Relaxed structures: amorphous SiO2/HfO2 with an oxide layer of 75% Ag and 25% La

Each slab has the added oxide between SiO2 below and HfO2 above. Learned potentials melted, quenched and relaxed it. DFT then relaxed only its middle, for up to 12 steps.

A slab (Ag6Hf24La2O102Si24), relaxed in r2SCAN:
158
Lattice="10.5 0 0 0 10.5 0 0 0 29" pbc="T T F"
O 6.88 1.986 5.465
O 9.453 3.037 5.455
O 0.9 5.006 5.559
O 8.8 5.603 5.68
O 7.811 8.13 5.701
O 8.746 0.333 5.838
O 3.539 5.602 5.857
Si 8.409 1.913 6.041
O 6.226 5.941 5.959
O 4.389 0.881 6.118
Si 9.922 4.499 6.075
O 1.839 7.519 6.069
O 4.967 3.49 6.164
Si 2.026 5.938 6.322
Si 7.684 6.596 6.302
Si 5.539 1.998 6.388
O 10.185 8.838 6.388
Si 8.664 9.329 6.449
O 2.057 10.131 6.37
Si 4.941 5.082 6.475
Si 1.22 8.806 6.812
Si 3.386 0.126 7.159
O 8.416 2.32 7.613
O 10.035 4.465 7.704
O 3.985 9.291 7.845
O 5.978 1.661 7.934
O 1.813 5.718 7.923
O 7.998 6.759 7.916
O 8.048 9.364 7.969
O 4.933 5.23 8.079
O 3.024 1.074 8.403
O 1.264 8.725 8.434
O 1.68 3.224 8.501
Si 0.859 4.606 8.618
O 5.887 7.891 8.628
Si 7.259 2.281 8.728
Si 7.469 8.053 8.768
Si 4.512 8.521 9.146
Si 2.876 2.404 9.271
O 4.287 3.167 9.319
O 6.829 3.725 9.31
Si 5.337 4.365 9.351
O 10.153 0.171 9.703
Si 0.692 9.362 9.815
O 3.623 7.326 9.861
O 7.755 1.372 9.989
O 0.364 5.213 10.046
O 7.798 7.731 10.297
O 4.814 9.513 10.391
O 10.332 8.238 10.623
O 5.197 5.289 10.66
O 1.915 9.806 10.688
Si 9.01 0.63 10.761
O 2.746 2.044 10.824
Si 3.892 6.188 10.998
O 2.623 5.227 11.134
Ag 5.798 0.904 11.159
Si 8.882 8.287 11.339
Si 1.049 4.918 11.508
O 8.403 9.843 11.518
O 0.685 3.332 11.568
O 9.425 1.565 12.005
La 3.351 9.447 12.207
Si 2.833 2.066 12.441
O 4.24 6.914 12.429
Si 0.206 2.265 12.68
O 8.929 7.548 12.743
O 4.123 1.113 12.772
O 1.467 1.216 12.861
O 0.713 5.501 12.962
O 2.855 3.407 13.284
O 2.112 7.806 13.481
Ag 7.376 6.715 13.808
Si 3.427 6.98 13.889
O 10.471 3.03 14.075
Ag 5.486 1.652 14.239
O 3.28 5.602 14.647
La 0.062 7.633 14.595
Hf 1.604 4.299 14.676
O 4.303 8.127 14.688
Ag 8.575 2.898 15.008
Ag 5.011 4.193 15.173
O 6.095 6.425 15.415
O 6.611 2.532 15.66
O 0.918 9.325 15.706
O 0.885 5.849 15.836
Si 5.474 7.868 15.795
O 6.524 9.094 15.877
O 1.923 3.045 16.142
Ag 7.11 5.952 17.247
O 4.898 7.945 17.342
O 8.179 3.852 17.367
O 10.285 0.851 17.549
O 10.09 7.713 17.5
O 7.63 0.731 17.625
O 5.083 0.898 17.593
O 5.25 4.084 17.553
Hf 0.861 9.541 17.613
Hf 6.635 2.577 17.717
Hf 1.187 2.362 17.842
Hf 6.27 9.775 17.768
Hf 1.037 6.17 17.855
O 0.321 4.252 17.959
O 2.267 0.44 18.125
O 2.102 8.075 18.376
O 2.901 5.739 18.46
O 2.77 2.768 19.025
Hf 9.011 0.779 19.147
Hf 9.116 4.17 19.108
Hf 4.159 4.3 19.125
Hf 3.908 7.586 19.097
O 7.682 9.195 19.089
Hf 3.875 0.98 19.164
O 8.019 5.96 19.183
Hf 8.993 7.681 19.23
O 7.901 2.506 19.443
O 4.848 9.51 19.479
O 10.425 2.378 19.627
O 5.243 2.502 19.649
O 0.025 6.137 19.649
O 10.296 9.529 19.567
O 5.108 6.065 19.691
O 3.978 0.761 21.287
O 9.227 0.758 21.284
O 3.977 4.258 21.288
O 9.226 4.254 21.279
O 3.977 7.759 21.287
O 9.225 7.757 21.28
O 1.258 0.757 21.478
O 6.508 0.763 21.482
O 1.257 4.26 21.475
O 6.506 4.261 21.481
O 1.257 7.758 21.479
O 6.506 7.762 21.487
Hf 0.143 2.508 21.761
Hf 5.392 2.511 21.771
Hf 0.144 6.007 21.762
Hf 5.394 6.011 21.772
Hf 0.144 9.508 21.763
Hf 5.395 9.512 21.77
Hf 2.73 0.758 22.87
Hf 7.982 0.76 22.87
Hf 2.728 4.258 22.87
Hf 7.982 4.258 22.868
Hf 2.731 7.757 22.871
Hf 7.984 7.758 22.871
O 4.028 2.508 23.247
O 9.28 2.509 23.24
O 4.029 6.01 23.246
O 9.28 6.006 23.236
O 4.028 9.508 23.243
O 9.28 9.503 23.239
O 1.585 2.511 23.286
O 6.837 2.512 23.295
O 1.585 6.008 23.292
O 6.839 6.009 23.297
O 1.586 9.509 23.293
O 6.838 9.514 23.297

A slab (Ag6Hf24La2O102Si24), relaxed in r2SCAN:
158
Lattice="10.5 0 0 0 10.5 0 0 0 29" pbc="T T F"
O 8.882 0.385 5.189
O 0.942 1.291 5.282
O 3.593 0.827 5.416
O 0.524 9.231 5.411
O 6.196 0.616 5.501
O 0.556 6.672 5.643
Si 10.387 0.167 5.769
O 2.601 3.229 5.924
Si 7.65 1.052 6.035
Si 2.325 1.642 6.025
O 7.774 2.646 5.982
O 9.667 4.363 6.14
O 2.803 8.039 6.148
O 5.389 7.23 6.331
Si 1.197 8.036 6.264
Si 4.857 0.524 6.399
O 7.023 5.058 6.405
O 4.294 5.002 6.736
Si 0.125 5.529 6.71
Si 8.195 3.984 6.761
Si 5.708 5.776 6.992
Si 4.173 8.086 7.008
Si 2.924 4.26 7.139
O 4.696 9.592 7.101
O 10.269 0.291 7.379
O 1.544 5.079 7.37
O 7.701 0.554 7.587
O 2.305 1.253 7.628
O 4.858 1.587 7.657
O 9.619 6.216 7.803
O 0.794 8.129 7.861
O 8.791 8.791 8.283
Si 8.999 10.402 8.289
O 8.339 3.732 8.358
Si 3.509 1.893 8.535
O 3.242 3.494 8.544
O 3.883 7.493 8.502
Si 9.894 7.629 8.54
O 5.988 5.991 8.58
O 9.1 1.063 9.501
Si 4.908 6.748 9.517
Si 9.047 2.756 9.554
O 0.101 3.247 9.836
O 3.221 1.057 9.932
O 5.025 2.865 9.878
O 9.711 7.285 10.108
O 4.075 5.622 10.284
Ag 6.336 1.163 10.454
O 5.684 7.805 10.465
Si 4.372 4.059 10.69
O 8.011 2.987 10.798
Si 1.103 3.861 11.019
O 2.737 3.728 11.116
O 0.603 5.408 11.188
Si 9.735 6.265 11.394
O 3.982 9.564 11.434
Si 3.499 0.641 11.475
O 5.724 4.415 11.729
O 8.355 5.346 11.688
Si 5.347 8.763 11.728
Si 7.341 4.006 11.905
O 6.561 9.803 12.085
O 2.081 0.635 12.299
O 4.599 1.437 12.35
O 0.553 3.126 12.349
Ag 8.349 8.713 12.393
O 9.86 7.25 12.665
O 5.125 7.752 12.986
O 7.313 3.263 13.342
Ag 1.381 7.397 13.848
Si 1.686 0.436 13.852
Si 0.862 3.337 13.898
Ag 5.021 4.309 14.045
La 6.118 1.037 14.073
Ag 8.067 6.361 14.09
O 0.754 9.673 14.099
O 2.366 3.8 14.351
O 0.846 1.774 14.492
O 10.228 4.255 14.578
Si 5.066 7.712 14.593
O 2.982 0.603 14.837
O 5.96 6.392 15.076
O 3.51 7.546 15.07
O 8.137 0.44 15.153
O 5.738 9.077 15.22
Ag 8.615 2.58 15.376
O 9.885 6.98 15.421
O 4.803 2.523 15.736
La 9.627 9.323 15.699
Hf 2.768 2.378 15.772
Hf 10.33 5.351 16.301
O 1.056 3.376 16.841
O 8.275 4.621 16.848
Hf 2.962 7.95 17.009
Hf 6.477 6.029 17.09
O 1.542 6.245 17.139
O 7.62 7.927 17.105
O 1.255 9.116 17.077
Hf 5.826 9.293 17.289
O 3.938 9.667 17.36
O 6.391 0.85 17.463
O 4.992 7.356 17.485
O 5.447 4.459 17.58
O 3.203 2.252 17.755
Hf 5.178 2.567 17.815
O 9.645 6.094 18.236
O 9.452 9.85 18.378
O 9.494 2.278 18.496
Hf 8.066 0.885 18.709
Hf 1.321 2.832 18.738
Hf 8.657 4.197 18.873
Hf 8.559 7.827 18.928
Hf 0.988 9.486 18.996
O 6.974 2.711 19.147
O 2.524 4.497 19.114
Hf 1.087 6.104 19.129
O 7.186 6.114 19.126
O 2.507 7.844 19.064
O 6.938 9.46 19.166
O 1.679 0.857 19.28
O 0.064 4.298 19.566
O 10.476 7.862 19.704
O 4.537 2.554 20.092
O 4.511 6.138 20.378
O 4.453 9.654 20.355
O 7.923 0.846 20.759
O 7.934 4.35 20.824
Hf 3.335 0.849 20.86
Hf 3.496 4.39 20.892
Hf 3.535 7.877 20.943
O 7.891 7.859 20.862
O 2.123 2.656 20.969
O 2.059 6.15 20.991
O 2.026 9.568 20.957
Hf 6.409 2.619 21.201
Hf 6.408 6.123 21.2
Hf 6.409 9.62 21.204
O 5.518 0.87 21.826
O 5.52 4.37 21.819
O 5.518 7.87 21.827
O 9.994 2.61 21.857
O 9.993 6.116 21.86
O 9.992 9.614 21.869
Hf 8.93 0.868 22.573
Hf 8.932 4.369 22.56
Hf 8.93 7.868 22.569
O 2.571 0.866 22.747
O 2.573 4.37 22.745
Hf 1.244 2.615 22.794
Hf 1.245 6.117 22.796
O 2.575 7.868 22.757
Hf 1.245 9.614 22.799
O 7.716 2.618 22.92
O 7.714 6.112 22.916
O 7.714 9.614 22.926
O 0.205 0.868 23.642
O 0.205 4.363 23.633
O 0.204 7.863 23.641

A slab (Ag6Hf24La2O102Si24), relaxed in r2SCAN:
158
Lattice="10.5 0 0 0 10.5 0 0 0 29" pbc="T T F"
O 8.595 2.858 5.379
O 10.207 0.818 5.643
O 0.786 3.398 5.555
O 5.875 2.416 5.7
O 2.65 5.409 5.717
O 3.262 2.797 5.854
O 3.583 8.041 5.927
O 1.741 9.798 5.919
Si 10.053 2.413 5.981
O 4.184 0.282 6.139
Si 7.246 3.088 6.28
Si 2.167 3.931 6.258
O 9.866 8.601 6.337
Si 4.482 1.883 6.384
O 5.073 6.066 6.491
Si 3.532 6.531 6.531
O 7.477 7.368 6.529
Si 3.209 9.513 6.515
Si 0.245 10.005 6.453
O 7.181 4.684 6.562
Si 6.567 6.095 7.066
Si 8.673 8.107 7.361
O 10.048 2.59 7.591
O 7.49 2.323 7.689
O 2.063 4.099 7.893
O 4.572 2.184 7.973
O 0.291 10.341 8.043
O 2.935 6.519 8.052
O 3.147 9.309 8.117
O 8.343 9.506 8.156
Si 8.811 2.454 8.611
O 8.938 7.068 8.63
O 6.499 6.269 8.687
Si 2.335 5.307 8.963
Si 9.527 10.202 9.053
Ag 1.63 2.021 9.216
O 8.805 3.819 9.418
O 9.088 1.174 9.544
Si 4.717 1.731 9.521
O 4.793 0.1 9.603
Si 7.664 6.809 9.672
Si 3.562 9.558 9.675
O 0.985 5.699 9.782
O 3.447 4.873 9.999
O 6.154 2.258 10.065
O 9.904 9.327 10.326
O 3.489 2.228 10.414
O 4.098 8.214 10.404
O 7.277 8.228 10.36
O 2.381 10.15 10.681
O 7.838 5.695 10.843
Si 8.597 4.251 10.956
Si 0.662 5.673 11.389
O 7.275 0.305 11.489
Si 6.773 1.883 11.534
O 10.011 4.54 11.638
O 7.97 2.99 11.727
O 10.483 7.12 11.697
Si 7.202 9.196 11.669
Si 10.055 8.652 11.789
La 3.852 4.011 12.03
Si 4.406 8.022 12
Si 2.163 10.05 12.335
O 1.805 5.203 12.399
O 4.47 6.476 12.392
O 5.824 8.79 12.408
O 8.573 8.787 12.533
O 5.664 2.212 12.604
O 0.669 9.479 12.578
O 3.267 8.925 12.797
O 2.232 0.909 13.191
Ag 0.597 4.341 14.07
Ag 5.395 6.493 14.237
O 3.777 2.617 14.271
Ag 5.909 1.115 14.374
Si 2.583 1.569 14.72
O 9.201 6.204 15.118
Ag 4.426 9.271 15.229
La 8.558 8.56 15.284
O 10.383 9.924 15.398
O 1.61 2.586 15.536
O 2.673 0.274 15.707
O 9.763 3.572 15.741
Ag 4.325 4.035 15.705
O 6.591 6.913 15.744
O 6.66 10.143 15.653
Si 9.104 4.984 16.113
Hf 1.035 10.072 16.905
O 7.772 4.734 17.099
O 2.289 8.342 17.241
Hf 0.893 3.335 17.276
O 2.198 5.144 17.335
O 10.167 5.294 17.412
O 10.236 8.349 17.44
O 5.119 1.595 17.501
O 7.682 1.639 17.469
O 5.136 4.977 17.455
O 5.039 8.591 17.496
O 7.598 8.579 17.484
O 0.2 1.403 17.567
Hf 6.273 6.924 17.664
Hf 6.432 10.369 17.657
Hf 6.429 3.21 17.899
Hf 1.13 6.818 17.889
O 2.569 3.039 18.555
O 2.576 10.412 18.676
Hf 9.142 1.445 18.944
Hf 3.651 5.013 18.902
Hf 3.616 8.618 18.909
Hf 3.748 1.473 18.996
Hf 8.97 8.568 19.015
Hf 8.906 5.012 19.073
O 7.774 6.678 19.057
O 7.824 10.327 19.175
O 10.312 3.35 19.256
O 2.533 6.795 19.296
O 7.731 3.353 19.365
O 4.999 6.716 19.362
O 5.056 10.265 19.434
O 5.015 3.321 19.453
O 10.314 6.748 19.497
O 10.28 10.198 19.453
O 3.894 1.518 21.092
O 9.145 1.524 21.086
O 3.89 5.021 21.09
O 9.139 5.023 21.087
O 3.893 8.521 21.093
O 9.142 8.515 21.09
O 1.17 1.516 21.288
O 6.422 1.518 21.279
O 1.168 5.018 21.292
O 6.418 5.018 21.28
O 1.17 8.512 21.291
O 6.419 8.518 21.281
Hf 0.055 3.267 21.574
Hf 5.304 3.267 21.571
Hf 0.053 6.765 21.579
Hf 5.303 6.768 21.57
Hf 0.057 10.265 21.573
Hf 5.303 10.268 21.574
Hf 2.641 1.515 22.677
Hf 7.891 1.518 22.669
Hf 2.642 5.016 22.678
Hf 7.888 5.017 22.671
Hf 2.641 8.514 22.68
Hf 7.889 8.517 22.672
O 3.934 3.267 23.043
O 9.182 3.27 23.042
O 3.937 6.768 23.046
O 3.935 10.27 23.049
O 9.183 10.271 23.04
O 1.493 3.266 23.104
O 6.741 3.268 23.097
O 1.494 6.765 23.11
O 6.742 6.768 23.095
O 9.183 6.767 23.051
O 1.492 10.264 23.102
O 6.742 10.268 23.098

A slab (Ag6Hf24La2O102Si24), relaxed in r2SCAN:
158
Lattice="10.5 0 0 0 10.5 0 0 0 29" pbc="T T F"
O 2.804 2.815 5.493
O 8.186 3.61 5.474
O 5.684 2.677 5.64
O 4.209 0.537 5.704
O 9.304 6.249 5.731
O 0.268 4.088 5.814
O 7.726 0.898 5.858
O 0.856 7.983 5.915
Si 4.201 2.12 6.066
Si 7.235 2.443 6.149
Si 9.264 4.665 6.147
O 6.186 9.282 6.136
O 3.549 8.567 6.224
O 8.827 8.846 6.157
Si 1.425 3.113 6.385
Si 9.853 7.605 6.467
Si 4.667 9.713 6.525
Si 7.643 9.903 6.55
O 0.707 1.694 6.778
Si 2.077 8.446 6.899
O 1.689 9.894 7.504
O 4.124 2.274 7.672
O 8.797 4.752 7.702
O 7.365 2.613 7.771
O 1.978 3.761 7.77
Si 0.971 0.713 8.061
O 2.145 7.383 8.132
O 10.065 7.369 8.093
O 4.688 10.034 8.113
O 7.71 10.076 8.16
Si 2.926 2.761 8.639
Si 7.881 3.848 8.689
O 10.11 0.345 8.824
O 1.993 1.491 9.069
Si 0.854 7.152 9.096
O 6.706 4.688 9.391
Si 8.747 10.19 9.427
Si 4.612 10.133 9.69
O 8.784 3.176 9.798
O 3.514 3.618 9.837
O 0.825 5.651 9.779
O 3.316 9.321 10.158
O 6.028 9.613 10.212
O 4.561 1.136 10.317
O 8.46 8.907 10.287
O 1.011 8.155 10.366
O 6.842 7.058 10.487
Si 6.472 5.529 10.766
O 0.535 3.117 10.876
O 8.836 0.916 10.984
Si 9.529 2.497 11.016
Si 0.881 4.732 11.127
Si 6.885 8.583 11.115
Si 2.061 9.13 11.173
Si 3.78 4.09 11.345
O 4.975 5.191 11.318
O 1.305 10.421 11.676
O 2.363 4.756 11.825
Si 4.902 1.358 11.896
O 7.521 5.069 11.9
O 6.51 1.462 12.141
O 10.226 5.287 12.148
O 5.511 8.148 12.179
O 4.216 2.799 12.259
O 8.993 3.029 12.438
O 7.534 9.473 12.413
Si 7.827 0.559 12.459
O 2.85 8.388 12.477
O 4.375 0.068 12.74
Si 8.834 4.637 12.733
Si 4.365 8.924 13.037
Ag 1.192 0.345 13.675
O 8.535 0.85 13.843
Ag 6.642 6.969 13.781
Ag 1.563 7.865 14.244
O 8.536 4.976 14.251
O 4.529 8.584 14.584
Ag 0.735 2.753 15.062
O 7.917 7.643 15.406
Ag 8.515 2.544 15.473
La 9.132 9.643 15.476
Ag 3.06 9.913 15.587
O 0.726 0.629 15.677
O 0.108 7.661 15.752
O 0.234 4.658 15.853
Hf 9.236 6.071 15.873
La 6.069 7.884 17.08
O 7.625 5.595 17.171
O 7.468 10.001 17.205
O 7.353 2.595 17.442
O 2.051 2.637 17.5
O 4.877 5.863 17.497
O 4.777 9.901 17.466
O 10.045 2.537 17.585
O 4.865 2.61 17.601
O 2.04 6.151 17.56
O 2.057 9.545 17.553
O 10.05 9.61 17.638
Hf 0.905 0.883 17.842
Hf 0.894 4.362 17.842
O 10.025 6.181 17.767
Hf 6.11 4.28 17.944
Hf 0.891 7.851 17.95
Hf 6.107 0.921 17.961
O 7.619 7.836 18.906
Hf 3.513 6.133 19.049
Hf 3.435 2.625 19.08
Hf 8.739 2.589 19.106
Hf 3.52 9.574 19.094
Hf 8.662 9.608 19.097
Hf 8.606 6.085 19.166
O 2.357 0.858 19.278
O 2.37 4.373 19.31
O 7.547 0.86 19.392
O 7.519 4.334 19.412
O 2.324 7.86 19.385
O 4.82 7.883 19.436
O 10.106 0.86 19.526
O 10.092 4.322 19.503
O 4.872 0.861 19.581
O 4.872 4.34 19.57
O 10.086 7.904 19.584
O 3.701 2.605 21.21
O 8.952 2.613 21.213
O 3.706 6.11 21.209
O 8.954 6.109 21.215
O 3.704 9.616 21.213
O 8.956 9.609 21.214
O 0.98 2.61 21.41
O 6.23 2.608 21.407
O 0.982 6.108 21.403
O 6.232 6.111 21.411
O 0.982 9.609 21.411
O 6.234 9.61 21.404
Hf 5.115 0.858 21.697
Hf 10.368 0.859 21.698
Hf 5.119 4.359 21.693
Hf 10.366 4.359 21.698
Hf 5.12 7.861 21.695
Hf 10.368 7.858 21.698
Hf 2.453 2.608 22.797
Hf 7.701 2.608 22.797
Hf 2.454 6.107 22.793
Hf 7.704 6.108 22.8
Hf 2.454 9.609 22.799
Hf 7.703 9.609 22.797
O 1.305 0.86 23.225
O 3.747 0.861 23.173
O 6.554 0.858 23.224
O 8.995 0.862 23.168
O 1.307 4.362 23.223
O 3.748 4.358 23.163
O 6.556 4.359 23.222
O 8.997 4.361 23.173
O 1.307 7.856 23.224
O 3.748 7.861 23.165
O 6.557 7.863 23.225
O 8.998 7.859 23.171

A slab (Ag6Hf24La2O102Si24), relaxed in r2SCAN:
158
Lattice="10.5 0 0 0 10.5 0 0 0 29" pbc="T T F"
O 7.322 1.73 5.422
O 6.641 9.567 5.502
O 9.236 10.458 5.53
O 0.609 8.67 5.647
O 7.77 4.581 5.74
O 7.495 7.1 5.688
O 1.306 0.767 5.89
Si 7.697 0.242 5.974
O 10.034 6.24 5.953
O 2.22 6.694 6.147
O 4.83 7.526 6.089
Si 6.352 8.117 6.234
Si 0.179 10.134 6.185
Si 7.357 3.101 6.328
Si 8.454 5.959 6.33
O 3.028 2.708 6.361
O 4.219 4.967 6.45
Si 0.727 7.261 6.447
Si 3.73 6.478 6.714
O 5.844 3.1 6.946
Si 1.938 1.7 7.062
Si 4.263 3.494 7.117
O 8.655 2.882 7.257
O 7.672 0.173 7.608
O 6.643 8.289 7.816
O 0.143 10.117 7.815
O 0.671 2.4 7.863
O 8.443 6.073 7.963
O 0.541 7.594 8.048
O 2.887 0.908 8.149
O 3.634 6.554 8.312
Si 9.725 2.888 8.444
Si 7.491 9.409 8.617
O 3.903 3.24 8.709
Si 0.024 8.908 8.896
O 10.012 4.357 9.079
O 8.915 8.859 9.224
Si 3.523 1.788 9.427
Si 9.01 5.616 9.433
O 9.186 1.948 9.617
O 6.513 9.836 9.781
Si 3.571 6.592 9.906
O 1.012 9.247 10.061
O 4.921 1.337 10.249
O 7.633 5.534 10.296
O 2.227 5.799 10.41
O 4.949 5.937 10.396
O 10.069 6.473 10.376
O 3.394 8.116 10.5
O 2.363 1.851 10.577
Si 6.16 0.396 10.912
Si 9.078 1.8 11.23
Si 6.353 6.018 11.229
Si 2.083 8.783 11.169
Si 0.908 6.195 11.28
O 7.542 1.138 11.366
O 10.459 0.892 11.579
O 6.581 7.559 11.698
Si 1.572 1.074 11.809
Ag 5.007 3.153 11.917
O 1.254 7.648 11.998
O 2.319 10.124 11.996
O 9.143 3.096 12.128
O 5.597 10.051 12.156
O 6.18 4.997 12.457
O 0.676 5.184 12.486
Si 6.212 8.677 12.858
Ag 9.632 8.763 12.883
O 1.901 1.812 13.19
Ag 8.054 5.285 13.384
O 7.591 9.038 13.621
O 5.085 8.136 13.857
O 4.055 3.197 13.986
Ag 8.709 2.619 14.12
Si 0.65 5.163 14.125
Si 2.576 2.751 14.334
O 1.367 3.792 14.61
O 0.131 10.238 14.564
O 9.659 5.215 14.697
O 1.543 6.294 14.819
Ag 7.634 0.199 14.897
Ag 1.024 8.371 14.87
La 5.819 3.967 15.482
O 6.655 6.125 15.595
Hf 4.991 7.262 15.648
O 2.518 1.938 15.771
O 7.683 2.072 15.915
O 4.025 5.563 15.89
Hf 0.712 0.838 15.954
O 3.063 8.042 16.198
Hf 2.257 6.084 16.822
La 8.742 5.895 16.962
O 0.361 6.978 17.283
O 1.808 10.461 17.297
O 9.836 0.824 17.382
O 4.703 3.358 17.395
O 9.881 3.764 17.519
O 5.248 8.009 17.473
O 4.414 0.348 17.716
O 7.219 4.092 17.694
Hf 3.301 2.038 17.848
Hf 8.464 2.378 17.798
O 2.077 4.314 17.842
Hf 3.32 8.996 18.004
O 2.589 7.064 18.575
O 7.775 6.653 18.763
O 1.743 1.993 19.083
O 6.988 1.959 19.08
Hf 0.6 3.808 19.119
Hf 5.758 3.829 19.085
O 7.087 9.386 19.054
Hf 0.488 0.291 19.152
Hf 5.842 0.292 19.245
Hf 0.67 7.535 19.226
Hf 6.181 7.548 19.22
O 1.867 9.294 19.421
O 4.455 2.215 19.64
O 9.759 2.151 19.625
O 5.066 5.64 19.56
O 10.336 5.641 19.64
O 9.89 9.126 19.611
O 4.56 9.133 19.71
O 0.566 0.396 21.314
O 5.815 0.396 21.304
O 0.565 3.894 21.311
O 5.813 3.899 21.304
O 0.567 7.4 21.31
O 5.815 7.396 21.302
O 3.288 0.4 21.497
O 8.54 0.397 21.504
O 3.284 3.897 21.496
O 8.539 3.898 21.504
O 3.289 7.398 21.504
O 8.537 7.4 21.498
Hf 4.404 2.149 21.783
Hf 9.656 2.148 21.796
Hf 4.401 5.647 21.785
Hf 9.652 5.65 21.789
Hf 4.404 9.149 21.783
Hf 9.656 9.147 21.794
Hf 1.822 0.397 22.895
Hf 7.068 0.396 22.89
Hf 1.818 3.896 22.893
Hf 7.065 3.897 22.89
Hf 1.818 7.397 22.894
Hf 7.065 7.397 22.889
O 0.523 2.149 23.271
O 2.967 2.147 23.313
O 5.772 2.15 23.257
O 8.213 2.147 23.317
O 2.962 5.643 23.314
O 5.768 5.648 23.261
O 8.21 5.65 23.313
O 0.52 5.652 23.262
O 0.526 9.146 23.269
O 5.772 9.148 23.258
O 8.214 9.145 23.317
O 2.968 9.15 23.313

A slab (Ag6Hf24La2O102Si24), relaxed in r2SCAN:
158
Lattice="10.5 0 0 0 10.5 0 0 0 29" pbc="T T F"
O 9.89 1.242 5.339
O 2.17 0.05 5.38
O 4.675 0.869 5.405
O 7.197 1.579 5.582
O 4.207 8.718 5.742
O 5.341 3.475 5.86
Si 0.76 0.581 6.032
Si 3.661 10.243 6.01
Si 5.706 1.906 6.125
O 4.379 6.017 6.119
O 2.787 3.875 6.222
Si 8.631 1.666 6.332
Si 4.265 4.461 6.574
Si 4.683 7.5 6.732
O 0.191 9.733 6.739
O 8.65 3.185 6.922
O 0.354 4.46 6.89
O 1.183 1.843 6.958
O 6.298 7.531 6.994
Si 1.56 3.396 7.169
O 8.454 5.859 7.296
Si 9.352 4.511 7.525
O 8.646 0.603 7.575
O 3.704 10.429 7.635
O 5.608 1.663 7.742
Si 7.62 7.162 7.881
O 8.622 8.437 7.878
Si 9.533 9.768 7.882
O 3.813 7.754 8.088
O 4.452 4.374 8.198
Si 4.726 0.668 8.665
O 2.054 3.38 8.714
O 9.582 4.357 9.121
O 10.391 9.765 9.239
Si 3.195 4.404 9.277
O 5.511 9.951 9.347
O 7.103 7.06 9.401
O 2.626 5.913 9.484
Si 3.288 7.403 9.546
O 4.082 1.574 9.866
O 2.222 8.51 10.043
Ag 7.343 10.443 10.124
Si 0.714 9.045 10.425
O 4.597 7.334 10.532
O 6.079 5.107 10.615
Si 6.111 6.721 10.617
Si 9.788 3.798 10.656
O 3.579 3.924 10.784
O 10.384 7.735 10.907
O 0.023 2.386 11.059
Si 4.273 2.489 11.184
O 8.269 3.622 11.19
O 0.132 5.015 11.352
O 8.81 0.397 11.454
O 0.868 10.245 11.522
O 5.828 2.766 11.6
Si 6.798 4.065 11.632
Ag 5.05 9.703 11.638
Si 10.232 0.962 11.918
Si 10.49 6.52 12.017
O 6.693 7.26 12.026
O 3.49 1.978 12.473
Ag 2.473 4.984 12.719
O 9.073 6.475 12.781
Ag 7.264 0.458 12.916
O 6.954 4.857 13.04
O 1.231 6.852 12.972
Si 7.518 6.395 13.168
O 5.287 0.316 13.547
O 10.266 0.959 13.517
Si 4.026 1.252 13.886
La 0.99 9.284 14.214
O 2.817 0.365 14.417
O 7.298 6.977 14.611
O 4.404 2.607 14.823
Ag 2.148 2.89 15.343
O 9.025 8.963 15.254
Si 7.724 8.097 15.729
La 8.991 0.894 15.833
Ag 4.07 9.41 15.947
O 6.7 2.055 16.037
Si 5.467 3.122 16.032
O 6.447 9.053 16.013
O 5.819 4.694 16.059
O 1.753 8.732 16.054
O 0.45 1.885 16.153
O 7.783 7.25 17.179
O 4.784 2.876 17.521
O 7.72 0.162 17.81
O 2.295 3.642 17.786
O 10.311 10.476 17.78
O 5.139 0.061 17.947
O 2.342 0.153 17.896
Hf 6.498 5.518 17.85
O 2.475 6.902 17.889
O 10.493 7.042 17.883
O 5.267 7.196 17.897
O 10.266 3.709 18.022
Hf 1.322 8.766 18.028
Hf 1.125 1.824 18.115
O 7.333 3.621 18.079
Hf 6.386 8.935 18.144
Hf 6.483 1.746 18.266
Hf 1.215 5.317 18.359
Hf 3.766 3.516 19.323
O 7.939 5.608 19.33
Hf 3.73 0.098 19.415
Hf 9.111 0.064 19.407
Hf 8.903 3.687 19.419
Hf 3.844 7.029 19.368
Hf 9.197 7.176 19.386
O 5.215 5.182 19.486
O 2.72 8.784 19.534
O 7.933 8.773 19.469
O 2.656 1.878 19.643
O 7.97 1.814 19.68
O 10.472 1.729 19.805
O 2.673 5.249 19.774
O 10.497 8.861 19.834
O 5.202 1.872 19.867
O 10.424 5.397 19.926
O 5.205 8.838 19.869
O 4.069 0.082 21.513
O 9.319 0.079 21.507
O 4.078 3.575 21.512
O 9.329 3.569 21.508
O 4.071 7.084 21.516
O 9.323 7.079 21.509
O 1.347 0.08 21.707
O 6.597 0.078 21.709
O 1.356 3.576 21.701
O 6.606 3.577 21.7
O 1.349 7.078 21.708
O 6.598 7.079 21.71
Hf 0.235 1.828 21.993
Hf 5.485 1.829 21.996
Hf 0.24 5.324 21.991
Hf 5.489 5.326 21.997
Hf 0.234 8.829 21.994
Hf 5.482 8.83 22.001
Hf 2.818 0.08 23.098
Hf 8.07 0.077 23.094
Hf 2.822 3.576 23.095
Hf 8.073 3.574 23.092
Hf 2.82 7.079 23.098
Hf 8.073 7.077 23.094
O 1.671 1.832 23.522
O 4.113 1.829 23.47
O 6.923 1.83 23.521
O 9.363 1.823 23.466
O 1.676 5.326 23.521
O 4.117 5.327 23.466
O 6.928 5.325 23.521
O 9.368 5.323 23.46
O 1.671 8.829 23.521
O 4.112 8.834 23.474
O 6.923 8.828 23.524
O 9.364 8.829 23.464
